Relaxed surfaces of MgZn2NF3 (P4/mmm)

Miller indices refer to the conventional cell with roughly a = 4.2 Å, c = 4.2 Å. A slab's termination, or an adsorbate's site, needn't be the most stable one. Unless it was free, the lattice is the bulk crystal's, which may come from another functional.

A (112) slab (18 F, 6 Mg, 6 N and 12 Zn atoms), relaxed in r2SCAN:
42
Lattice="5.8412 0 0 0 7.3547 0 0 0 24.9681" pbc="T T F"
F 0.562 5.735 6.56
F 1.093 3.067 6.842
F 5.117 0.805 7.24
Zn 2.017 4.671 7.223
Zn 4.775 6.32 7.407
Mg 0.709 1.737 8.151
N 3.491 5.232 8.203
F 1.345 0.016 8.877
Zn 4.372 3.744 8.946
F 2.431 2.447 9.112
N 5.484 2.541 9.88
Mg 2.607 6.2 9.881
Zn 4.085 1.473 10.596
Zn 1.27 1.604 10.725
F 1.209 5.187 10.776
F 4.148 5.203 10.922
F 5.677 0.262 11.525
N 2.742 0.406 11.468
Mg 5.647 4.011 11.577
F 1.292 2.901 12.388
Zn 1.271 6.555 12.472
Zn 4.192 6.627 12.496
F 4.213 2.926 12.58
Mg 2.727 1.816 13.391
F 2.756 5.565 13.443
N 5.663 5.421 13.5
F 1.227 0.624 14.046
F 4.129 0.64 14.192
Zn 4.19 4.223 14.243
Zn 1.165 4.354 14.372
N 2.563 3.286 15.089
Mg 5.527 6.982 15.087
F 5.352 3.38 15.856
Zn 1.451 2.083 16.022
F 4.266 5.811 16.091
N 0.57 0.595 16.765
Mg 3.629 4.09 16.817
Zn 1.854 6.862 17.562
Zn 4.938 1.156 17.745
F 2.196 5.022 17.728
F 4.013 2.76 18.126
F 3.483 0.092 18.408

A (112) slab (18 F, 6 Mg, 6 N and 12 Zn atoms), relaxed in r2SCAN with the first 21 atoms held:
42
Lattice="5.8412 0 0 0 7.3547 0 0 0 25.8554" pbc="T T F"
F 1.46 2.913 10.709
F 4.381 2.913 10.709
Zn 1.46 6.591 10.709
Zn 4.381 6.591 10.709
Mg 2.921 1.754 11.597
N 0 5.431 11.597
F 2.921 5.431 11.597
F 1.46 0.594 12.484
F 4.381 0.594 12.484
Zn 1.46 4.271 12.484
Zn 4.381 4.271 12.484
F 0 3.111 13.371
N 2.921 3.111 13.371
Mg 0 6.789 13.371
Zn 1.46 1.952 14.259
Zn 4.381 1.952 14.259
F 1.46 5.629 14.259
F 4.381 5.629 14.259
N 0 0.792 15.146
F 2.921 0.792 15.146
Mg 2.921 4.469 15.146
F 3.772 7.214 7.13
F 2.766 2.525 7.957
Mg 2.926 5.984 8.269
Zn 4.147 1.256 8.511
F 5.742 2.441 8.472
F 1.353 5.113 8.853
F 4.393 5.077 8.977
Zn 1.518 1.512 9.073
N 2.891 0.275 9.815
Mg 5.787 4.038 9.839
F 1.563 3.261 15.95
F 4.346 3.232 16.006
Zn 4.434 6.985 16.007
Zn 1.487 7.175 16.304
F 0.088 5.716 16.499
N 3.004 5.807 16.923
Mg 0.102 2.438 16.961
F 0.926 0.948 17.825
Zn 1.577 4.948 17.912
Zn 4.42 4.95 17.902
N 0.071 3.969 18.398

A (001) slab (9 F, 3 Mg, 3 N and 6 Zn atoms), relaxed in r2SCAN with the first 7 atoms held:
21
Lattice="4.1304 0 0 0 4.1304 0 0 0 25.4925" pbc="T T F"
N 0 0 11.629
Zn 2.065 0 11.629
Zn 0 2.065 11.629
F 2.065 2.065 11.629
Mg 0 0 13.864
F 2.065 0 13.864
F 0 2.065 13.864
F 2.065 2.065 6.457
Zn 2.065 0 7.091
Zn 0 2.065 7.091
N 0 0 7.262
Mg 0 0 9.409
F 2.065 0 9.386
F 0 2.065 9.386
F 2.065 2.065 16.038
N 0 0 16.084
Zn 2.065 0 16.11
Zn 0 2.065 16.11
Mg 0 0 18.215
F 2.065 0 18.353
F 0 2.065 18.353

A (102) slab (36 F, 12 Mg, 12 N and 24 Zn atoms), relaxed in r2SCAN with the first 34 atoms held:
84
Lattice="8.2608 0 0 0 9.3921 0 0 0 26.112" pbc="T T F"
Zn 0 0.31 11.091
F 2.065 0.31 11.091
Zn 4.13 0.31 11.091
F 6.196 0.31 11.091
F 0 5.006 11.091
F 4.13 5.006 11.091
Mg 0 3.19 12.073
F 2.065 3.19 12.073
Mg 4.13 3.19 12.073
F 6.196 3.19 12.073
N 0 7.886 12.073
Zn 2.065 7.886 12.073
N 4.13 7.886 12.073
Zn 6.196 7.886 12.073
F 0 1.373 13.056
F 4.13 1.373 13.056
Zn 0 6.069 13.056
F 2.065 6.069 13.056
Zn 4.13 6.069 13.056
F 6.196 6.069 13.056
N 0 4.253 14.039
Zn 2.065 4.253 14.039
N 4.13 4.253 14.039
Zn 6.196 4.253 14.039
Mg 0 8.949 14.039
F 2.065 8.949 14.039
Mg 4.13 8.949 14.039
F 6.196 8.949 14.039
Zn 0 2.437 15.021
F 2.065 2.437 15.021
Zn 4.13 2.437 15.021
F 6.196 2.437 15.021
F 0 7.133 15.021
F 4.13 7.133 15.021
F 2.04 7.214 6.142
F 0.089 9.377 6.722
F 0.164 2.969 6.928
Zn 0.296 7.602 7.097
Zn 3.146 6.324 7.245
F 6.045 1.147 7.885
Mg 8.054 1.429 7.948
F 2.33 1.175 8.036
Zn 0.234 4.451 8.098
Zn 6.15 5.951 8.172
N 7.995 6.268 8.177
Mg 4.194 0.96 8.377
N 4.333 5.658 8.368
F 6.543 3.897 8.797
F 1.966 3.974 8.9
F 4.163 8.601 9.115
Zn 4.098 3.948 9.169
Zn 1.952 2.167 9.921
N 8.241 1.896 10.013
N 4.181 2.198 10.074
Zn 6.285 2.278 10.056
Mg 4.08 6.843 10.139
F 2.033 6.942 10.083
Mg 0.035 6.691 10.212
F 6.193 6.873 10.225
F 2.062 5.266 15.887
Mg 4.165 5.447 15.9
N 0.051 0.549 16.038
F 6.163 5.197 16.029
Mg 8.21 5.295 15.973
Zn 2.155 0.469 16.056
N 4.111 0.851 16.099
Zn 6.082 0.579 16.191
Zn 8.228 8.191 16.943
F 0.033 3.538 16.997
F 6.096 8.165 17.212
F 2.413 8.242 17.315
Mg 0.063 1.787 17.735
N 0.203 6.481 17.744
N 3.865 5.87 17.935
Zn 2.02 6.187 17.94
Zn 4.365 7.688 18.014
F 6.461 1.572 18.076
Mg 3.924 1.318 18.164
F 1.915 1.6 18.227
Zn 7.277 5.815 18.867
Zn 4.426 4.537 19.015
F 4.295 9.17 19.184
F 4.219 2.762 19.39
F 6.17 4.924 19.97
